Relaxed surfaces of SrAc2O4 (I-42d)

Miller indices refer to the conventional cell with roughly a = 7.8 Å, c = 7.6 Å. A slab's termination, or an adsorbate's site, needn't be the most stable one. Unless it was free, the lattice is the bulk crystal's, which may come from another functional.

A (100) slab (12 Ac, 24 O and 6 Sr atoms), relaxed in r2SCAN with the first 16 atoms held:
42
Lattice="7.7042 0 0 0 7.7869 0 0 0 27.4804" pbc="T T F"
O 6.238 5.318 11.793
O 3.392 6.363 11.793
Sr 5.778 0 12.342
Sr 3.852 3.893 12.342
O 3.392 1.424 12.89
O 6.238 2.469 12.89
Ac 0.963 1.947 13.444
O 1.466 4.442 13.766
O 0.46 7.239 13.766
Ac 6.741 4.996 14.288
Ac 2.889 6.685 14.288
O 4.312 4.442 14.811
O 5.318 7.239 14.811
Ac 4.815 1.947 15.133
O 2.386 1.424 15.687
O 7.244 2.469 15.687
O 0.951 1.947 8.503
Sr 1.775 4.132 8.529
Sr 0.173 7.533 8.515
O 7.273 5.133 9.06
O 2.37 6.545 9.052
Ac 4.818 5.841 9.69
O 5.397 0.443 9.829
O 4.218 3.457 9.819
Ac 6.798 2.664 10.243
Ac 2.838 1.219 10.261
O 0.469 0.501 11.003
O 1.456 3.38 11.009
Ac 0.966 5.839 11.372
Sr 1.955 3.857 16.161
Sr 0.001 7.766 16.187
O 2.293 6.2 16.672
O 7.11 5.4 17.036
O 5.298 0.748 17.411
Ac 4.722 6.024 17.409
O 4.451 3.504 17.753
Ac 6.79 2.646 18.099
Ac 2.948 1.471 18.342
O 0.635 0.565 18.448
O 1.344 3.533 18.562
Ac 1.221 5.988 18.881
O 3.313 6.954 19.237

A (100) slab (12 Ac, 24 O and 6 Sr atoms), relaxed in r2SCAN with the first 16 atoms held:
42
Lattice="7.7042 0 0 0 7.7869 0 0 0 27.4804" pbc="T T F"
Sr 5.778 0 11.793
Sr 3.852 3.893 11.793
O 3.392 1.424 12.342
O 6.238 2.469 12.342
Ac 0.963 1.947 12.896
O 1.466 4.442 13.218
O 0.46 7.239 13.218
Ac 6.741 4.996 13.74
Ac 2.889 6.685 13.74
O 4.312 4.442 14.263
O 5.318 7.239 14.263
Ac 4.815 1.947 14.585
O 2.386 1.424 15.139
O 7.244 2.469 15.139
Sr 0 0 15.687
Sr 1.926 3.893 15.687
Sr 7.643 7.452 8.084
O 2.265 7.017 8.538
O 6.963 5.32 8.601
Ac 4.54 5.844 9.039
O 5.314 0.403 9.289
O 4.375 3.409 9.478
Ac 2.905 1.286 9.804
Ac 6.707 2.87 9.886
O 0.391 0.62 10.315
O 1.402 3.337 10.521
Ac 0.96 5.793 10.696
O 3.368 6.31 11.23
O 6.214 5.311 11.311
O 7.268 5.311 16.169
O 2.41 6.31 16.251
Ac 4.818 5.793 16.784
O 4.376 3.337 16.959
O 5.387 0.62 17.165
Ac 6.775 2.87 17.594
Ac 2.874 1.286 17.676
O 1.403 3.409 18.002
O 0.464 0.403 18.191
Ac 1.238 5.844 18.441
O 6.519 5.32 18.88
O 3.513 7.017 18.943
Sr 5.839 7.452 19.396

A (100) slab (12 Ac, 24 O and 6 Sr atoms), relaxed in r2SCAN with the first 18 atoms held:
42
Lattice="7.7042 0 0 0 7.7869 0 0 0 26.9323" pbc="T T F"
O 6.238 5.318 11.245
O 3.392 6.363 11.245
Sr 5.778 0 11.793
Sr 3.852 3.893 11.793
O 3.392 1.424 12.342
O 6.238 2.469 12.342
Ac 0.963 1.947 12.896
O 1.466 4.442 13.218
O 0.46 7.239 13.218
Ac 6.741 4.996 13.74
Ac 2.889 6.685 13.74
O 4.312 4.442 14.263
O 5.318 7.239 14.263
Ac 4.815 1.947 14.585
O 2.386 1.424 15.139
O 7.244 2.469 15.139
Sr 0 0 15.687
Sr 1.926 3.893 15.687
Sr 1.733 4.23 7.977
Sr 0.193 7.451 7.977
O 7.259 5.208 8.46
O 2.371 6.473 8.46
Ac 4.815 5.84 9.126
O 5.345 0.457 9.355
O 4.285 3.437 9.355
Ac 2.965 1.156 9.899
Ac 6.665 2.737 9.899
O 0.519 0.53 10.214
O 1.407 3.363 10.214
Ac 0.963 5.84 10.943
O 7.25 5.429 16.07
O 2.38 6.251 16.07
O 5.247 0.614 16.902
O 4.384 3.279 16.902
Ac 4.815 5.84 17.141
Ac 2.874 1.274 17.744
Ac 6.756 2.62 17.744
O 0.562 0.481 17.946
O 1.364 3.412 17.946
Ac 0.963 5.84 18.414
O 6.464 4.874 18.751
O 3.167 6.806 18.751

A (211) slab (16 Ac, 32 O and 8 Sr atoms), relaxed in r2SCAN with the first 20 atoms held:
56
Lattice="6.7199 0 0 -0.0953 10.9536 0 0 0 28.4507" pbc="T T F"
O 5.86 2.838 12.629
O 2.51 6.846 12.628
Ac 3.297 4.258 12.726
Sr 0 5.536 12.673
Ac 4.449 0.745 12.965
Ac 1.167 8.962 13.175
O 2.528 2.148 13.926
O 5.87 7.607 13.937
O 0.292 0.127 14.247
O 3.585 9.612 14.204
O 1.485 4.836 14.652
O 4.845 4.854 14.683
Ac 0.11 2.721 15
Sr 3.36 6.92 15.053
Sr 2.303 0.078 15.846
O 4.814 1.389 15.801
O 1.348 8.334 15.802
Ac 5.505 9.754 15.899
Ac 6.657 6.242 16.138
Ac 3.47 3.505 16.348
O 3.042 0.42 8.085
O 0.447 4.776 8.461
Sr 5.392 6.537 8.464
Ac 2.296 2.598 8.601
O 3.819 4.541 8.575
Ac 1.617 9.806 9.33
O 3.582 8.203 9.364
Sr 4.932 0.015 9.477
O 0.324 1.346 9.476
O 0.394 7.753 9.52
Ac 2.13 6.023 9.673
Ac 5.715 3.529 10.021
O 3.736 2.011 10.589
O 1.409 4.1 11.102
O 4.89 5.707 11.079
O 2.649 10.196 11.456
O 5.993 10.166 11.54
Ac 4.474 8.17 11.785
Sr 1.115 1.369 11.921
O 1.499 2.152 16.965
O 4.816 7.705 16.976
O 5.929 4.013 17.313
O 2.635 5.563 17.41
O 0.056 10.48 17.887
O 3.562 10.367 17.994
Sr 5.334 1.491 18.291
Ac 2.469 7.981 18.377
O 0.195 6.557 18.805
Ac 1.175 4.096 18.932
O 3.384 3.018 18.971
Sr 4.654 5.158 19.168
Ac 1.882 0.545 19.368
Ac 5.851 8.624 19.467
O 0.226 2.195 19.896
O 4.007 7.212 19.974
O 1.293 9.314 20.145

A (001) slab (12 Ac, 24 O and 6 Sr atoms), relaxed in r2SCAN with the first 16 atoms held:
42
Lattice="7.7869 0 0 0 7.7869 0 0 0 27.3564" pbc="T T F"
Ac 1.102 1.947 11.752
Ac 6.685 5.84 11.752
O 6.363 0.548 12.255
O 1.424 7.239 12.255
Sr 3.893 0 12.715
O 3.345 2.469 13.175
O 4.442 5.318 13.175
Ac 5.84 2.791 13.678
Ac 1.947 4.996 13.678
O 0.548 2.469 14.181
O 7.239 5.318 14.181
Sr 0 0 14.641
O 5.318 0.548 15.101
O 2.469 7.239 15.101
Ac 2.791 1.947 15.604
Ac 4.996 5.84 15.604
Ac 5.161 5.478 8.12
O 5.822 3.363 8.388
O 2.805 5.077 8.462
Sr 0.589 3.812 8.846
O 7.362 6.04 9.202
O 0.413 1.373 9.49
Ac 1.921 6.998 9.741
Ac 5.796 1.302 9.842
O 4.616 6.375 10.271
O 3.341 1.359 10.45
Sr 3.794 3.916 10.849
O 1.428 4.405 11.226
O 6.238 3.335 11.29
O 5.443 3.335 16.066
O 2.466 4.405 16.131
Sr 0.099 3.916 16.508
O 0.553 1.359 16.906
O 7.065 6.375 17.086
Ac 5.884 1.302 17.514
Ac 1.972 6.998 17.615
O 3.48 1.373 17.867
O 4.319 6.04 18.154
Sr 3.305 3.812 18.511
O 1.089 5.077 18.894
O 5.859 3.363 18.968
Ac 6.519 5.478 19.236

A (301) slab (20 Ac, 40 O and 10 Sr atoms), relaxed in r2SCAN with the first 28 atoms held:
70
Lattice="7.7869 0 0 -3.8935 12.1946 0 0 0 27.4328" pbc="T T F"
O 2.469 2.808 11.641
Ac -1.102 6.428 11.897
O 2.469 10.048 12.153
O 4.442 5.246 12.847
Sr 0 9.787 12.82
Ac 1.947 0.682 12.942
O 7.239 1.262 13.086
Ac 4.996 2.777 13.127
O 1.424 7.351 13.062
O -0.548 4.292 13.168
O -2.469 10.398 13.192
Ac 1.947 4.872 13.312
O 4.442 0.308 13.407
Sr 3.893 7.962 13.435
O -1.424 7.701 14.101
Ac 2.791 11.321 14.357
O 2.469 2.747 14.613
Sr 0 2.486 15.279
O 0.548 10.14 15.306
Ac 5.84 5.576 15.402
O 1.424 0.05 15.522
O 3.345 6.156 15.546
Ac 1.102 7.671 15.587
O 3.345 9.186 15.628
O 5.318 3.097 15.652
Ac -1.947 9.766 15.772
Sr 3.893 0.661 15.894
O 0.548 5.202 15.867
O -0.151 7.468 7.768
Sr 3.411 11.442 7.906
Ac 5.695 2.859 8.221
O 4.968 0.529 8.296
Ac 0.966 5.347 8.254
O -2.483 9.941 8.251
O 3.386 3.468 8.389
Sr -0.054 9.92 8.401
O 0.366 2.89 8.503
Ac 5.317 7.372 8.46
O 2.986 6.577 8.649
Ac 2.434 1.491 9.263
O -1.666 5.218 9.336
O 2.219 10.082 9.267
O 0.249 0.273 10.009
Sr 3.77 4.812 10.368
Ac 1.966 7.992 10.504
O 5.422 2.476 10.574
O -0.538 8.628 10.629
O 1.131 5.461 10.705
Ac -2.819 10.171 10.767
O -0.791 11.734 10.764
Ac 1.714 12.138 10.845
O 4.48 7.662 10.904
Sr -0.008 3.065 11.049
O 6.275 0.431 16.423
Ac 2.835 4.002 16.949
O -1.237 7.644 17.121
O 0.497 2.763 17.699
O 5.417 4.898 17.868
Sr 3.789 7.186 17.935
Ac 2.334 10.644 17.899
O 3.482 1.847 18
O -0.336 10.991 18.055
Ac 1.42 0.521 18.237
Ac 5.88 2.34 18.2
O 1.35 8.44 18.208
O -3.003 9.861 18.247
Sr 0.027 5.47 18.275
O 2.303 5.542 18.591
Ac -0.828 9.026 19.002
O 7.013 0.381 19.219
